Relaxed structures: Cmcm ScGe(010) on Fm-3m TiN(100)

6 cells of ScGe(010) on 10 of TiN(100), with [102] along [010]; the film is strained by +3.0% and −3.8% in the plane and +0.1% along its normal. The learned potential PET-MAD placed the film on the substrate, for up to three pairs of terminations. DFT then relaxed up to 6 Å on each side of the interface, with the rest of the substrate held and the rest of the film rigid, and the same atoms of each slab alone.

The interface (36 Ge, 60 N, 36 Sc and 60 Ti atoms), relaxed in r2SCAN+rVV10:
192
Lattice="-5.9858 5.9858 0 -8.9787 -5.9858 0 0 0 40.32" pbc="T T F"
N -8.977 -2.993 7.346
N -5.984 -2.993 7.346
N -11.97 0 7.346
N -8.977 0 7.346
N -5.984 0 7.346
N -2.992 0 7.346
N -8.977 2.992 7.346
N -5.984 2.993 7.346
N -2.991 2.993 7.346
N -5.984 5.985 7.346
Ti -7.482 -4.492 7.528
Ti -10.475 -1.499 7.528
Ti -7.482 -1.499 7.528
Ti -4.489 -1.499 7.528
Ti -10.475 1.494 7.528
Ti -7.482 1.494 7.528
Ti -4.489 1.494 7.528
Ti -1.496 1.494 7.528
Ti -7.482 4.487 7.528
Ti -4.489 4.487 7.528
N -7.482 -4.491 9.509
Ti -8.981 -2.995 9.529
Ti -5.988 -2.995 9.529
N -10.475 -1.498 9.509
N -7.483 -1.498 9.509
N -4.49 -1.498 9.509
Ti -11.974 -0.002 9.529
Ti -8.981 -0.002 9.529
Ti -5.988 -0.002 9.529
Ti -2.995 -0.002 9.529
Ti -0.002 -0.002 9.529
N -10.475 1.495 9.509
N -7.482 1.495 9.509
N -4.49 1.495 9.509
N -1.497 1.495 9.509
Ti -8.981 2.991 9.529
Ti -5.988 2.991 9.529
Ti -2.995 2.991 9.529
N -7.483 4.488 9.509
N -4.49 4.488 9.509
Ti -7.485 -4.49 11.609
N -8.979 -2.994 11.639
N -5.986 -2.994 11.639
Ti -10.478 -1.497 11.609
Ti -7.485 -1.497 11.609
Ti -4.492 -1.497 11.609
N -11.972 -0.001 11.639
N -8.979 -0.001 11.639
N -5.986 -0.001 11.639
N -2.993 -0.001 11.639
N 0 -0.001 11.639
Ti -10.478 1.496 11.609
Ti -7.485 1.496 11.609
Ti -4.492 1.496 11.609
Ti -1.499 1.496 11.609
N -8.979 2.992 11.639
N -5.986 2.992 11.639
N -2.993 2.992 11.639
Ti -7.485 4.489 11.609
Ti -4.492 4.489 11.609
N -7.478 -4.482 13.701
Ti -8.979 -2.976 13.73
N -10.484 -1.484 13.724
N -7.488 -1.488 13.723
N -4.487 -1.5 13.719
Ti -14.955 -0.002 13.738
Ti -2.989 -0.021 13.733
N -4.497 1.492 13.716
N -1.498 1.497 13.666
Ti -3.004 2.995 13.742
N -7.474 4.479 13.726
N -4.488 4.489 13.714
Ti -5.988 -2.979 13.763
Ti -11.969 0.005 13.768
Ti -8.972 0 13.781
Ti -5.984 -0.01 13.771
N -10.47 1.499 13.754
N -7.485 1.496 13.761
Ti -8.985 2.996 13.781
Ti -5.995 2.995 13.772
Ti -1.505 1.502 15.721
Ti -7.455 -4.465 15.8
N -8.996 -2.97 15.797
Ti -4.46 -1.515 15.844
N -14.952 0.006 15.801
N -2.977 -0.018 15.801
Ti -4.518 1.478 15.84
N -3.003 2.985 15.812
Ti -4.481 4.482 15.842
N -5.983 -2.975 15.852
Ti -7.524 -1.46 15.854
Ti -10.528 -1.448 15.856
N -11.976 0.032 15.874
N -8.998 0.012 15.921
N -5.991 -0.01 15.869
Ti -10.445 1.505 15.945
N -8.958 2.991 15.91
N -5.977 2.967 15.893
Ti -7.424 4.442 15.857
Ti -7.5 1.493 15.961
Ti -8.945 -5.858 17.776
N -10.466 -4.491 17.767
Ti -9.092 -2.998 17.763
Ti -6.033 -2.92 17.843
Ti -2.868 -0.009 17.766
Ti -2.999 2.867 17.801
Ti -5.957 -0.081 17.883
Ti -12.069 0.055 17.918
N -7.535 -4.391 17.955
N -13.451 -1.488 18.021
N -7.549 -1.54 18.019
N -4.44 -1.464 17.987
Ti -9.049 -0.088 18.035
N -4.427 1.391 18.016
Ti -5.877 2.978 17.961
Ti -8.924 3.095 18.002
N -10.597 -1.527 18.058
N -7.447 1.464 18.148
N -10.514 1.555 18.129
N -7.355 4.541 18.063
Sc -8.041 -2.978 20.332
Sc -11.554 -1.802 20.299
Sc -3.954 0.354 20.292
Sc -7.288 1.275 20.327
Sc -10.722 1.872 20.303
Sc -6.506 4.981 20.319
Ge -10.47 -4.369 20.491
Ge -5.968 -1.364 20.786
Ge -13.014 0.481 20.816
Ge -9.347 -0.426 20.895
Ge -5.04 2.756 20.852
Ge -8.694 3.616 20.884
Ge -8.829 -4.912 22.598
Ge -11.243 0.069 22.638
Ge -3.189 2.157 22.591
Ge -4.348 -1.877 22.669
Ge -7.661 -0.88 22.655
Ge -6.802 3.14 22.654
Sc -6.539 -3.461 23.089
Sc -9.921 -2.393 23.079
Sc -13.509 -1.381 23.079
Sc -2.101 -0.362 23.084
Sc -5.474 0.706 23.094
Sc -9.018 1.602 23.118
Sc -8.758 -4.873 25.379
Sc -4.269 -1.88 25.379
Sc -7.761 -0.882 25.379
Sc -11.252 0.115 25.379
Sc -3.271 2.11 25.379
Sc -6.763 3.108 25.379
Ge -6.514 -3.377 25.844
Ge -10.006 -2.379 25.844
Ge -13.497 -1.381 25.844
Ge -2.025 -0.384 25.844
Ge -5.516 0.614 25.844
Ge -9.008 1.612 25.844
Ge -8.26 -2.877 27.661
Ge -11.752 -1.88 27.661
Ge -3.77 0.116 27.661
Ge -7.262 1.113 27.661
Ge -10.754 2.111 27.661
Ge -6.265 5.104 27.661
Sc -10.505 -4.374 28.125
Sc -6.015 -1.381 28.125
Sc -9.507 -0.384 28.125
Sc -12.999 0.614 28.125
Sc -5.018 2.609 28.125
Sc -8.509 3.607 28.125
Sc -8.265 -2.876 30.391
Sc -11.756 -1.878 30.391
Sc -3.775 0.117 30.391
Sc -7.267 1.114 30.391
Sc -10.759 2.112 30.391
Sc -6.269 5.105 30.391
Ge -10.511 -4.373 30.872
Ge -6.022 -1.38 30.872
Ge -9.514 -0.383 30.872
Ge -13.005 0.615 30.872
Ge -5.024 2.61 30.872
Ge -8.516 3.608 30.872
Ge -8.764 -4.867 32.76
Ge -4.275 -1.874 32.76
Ge -7.767 -0.876 32.76
Ge -11.259 0.121 32.76
Ge -3.277 2.117 32.76
Ge -6.769 3.114 32.76
Sc -6.52 -3.37 32.985
Sc -10.011 -2.372 32.985
Sc -13.503 -1.375 32.985
Sc -2.03 -0.377 32.985
Sc -5.522 0.621 32.985
Sc -9.014 1.618 32.985

The strained slab of Cmcm ScGe(010) alone (36 Ge and 36 Sc atoms), relaxed in r2SCAN+rVV10:
72
Lattice="-5.9858 5.9858 0 -8.9787 -5.9858 0 0 0 25.6" pbc="T T F"
Sc -8.244 -2.84 6.542
Sc -11.736 -1.843 6.542
Sc -3.755 0.153 6.542
Sc -7.247 1.15 6.542
Sc -10.738 2.148 6.542
Sc -6.249 5.141 6.542
Ge -10.489 -4.337 6.752
Ge -5.999 -1.344 6.752
Ge -9.491 -0.346 6.752
Ge -12.983 0.651 6.752
Ge -5.002 2.647 6.752
Ge -8.493 3.644 6.752
Ge -8.743 -4.837 8.681
Ge -4.254 -1.844 8.681
Ge -7.745 -0.846 8.681
Ge -11.237 0.151 8.681
Ge -3.256 2.147 8.681
Ge -6.748 3.144 8.681
Sc -6.498 -3.341 9.151
Sc -9.99 -2.343 9.151
Sc -13.481 -1.345 9.151
Sc -2.009 -0.348 9.151
Sc -5.5 0.65 9.151
Sc -8.992 1.648 9.151
Sc -8.741 -4.838 11.431
Sc -4.252 -1.845 11.431
Sc -7.744 -0.847 11.431
Sc -11.236 0.151 11.431
Sc -3.254 2.146 11.431
Sc -6.746 3.143 11.431
Ge -6.497 -3.341 11.896
Ge -9.989 -2.344 11.896
Ge -13.48 -1.346 11.896
Ge -2.008 -0.348 11.896
Ge -5.499 0.649 11.896
Ge -8.991 1.647 11.896
Ge -8.243 -2.842 13.713
Ge -11.735 -1.844 13.713
Ge -3.753 0.151 13.713
Ge -7.245 1.149 13.713
Ge -10.737 2.146 13.713
Ge -6.248 5.139 13.713
Sc -10.488 -4.339 14.177
Sc -5.998 -1.346 14.177
Sc -9.49 -0.348 14.177
Sc -12.982 0.649 14.177
Sc -5.001 2.645 14.177
Sc -8.493 3.642 14.177
Sc -8.248 -2.841 16.443
Sc -11.739 -1.843 16.443
Sc -3.758 0.152 16.443
Sc -7.25 1.15 16.443
Sc -10.742 2.148 16.443
Sc -6.253 5.141 16.443
Ge -10.495 -4.338 16.924
Ge -6.005 -1.345 16.924
Ge -9.497 -0.347 16.924
Ge -12.989 0.65 16.924
Ge -5.008 2.646 16.924
Ge -8.499 3.643 16.924
Ge -8.748 -4.831 18.811
Ge -4.258 -1.838 18.811
Ge -7.75 -0.841 18.811
Ge -11.242 0.157 18.811
Ge -3.261 2.152 18.811
Ge -6.752 3.15 18.811
Sc -6.503 -3.334 19.037
Sc -9.994 -2.337 19.037
Sc -13.486 -1.339 19.037
Sc -2.013 -0.342 19.037
Sc -5.505 0.656 19.037
Sc -8.997 1.654 19.037
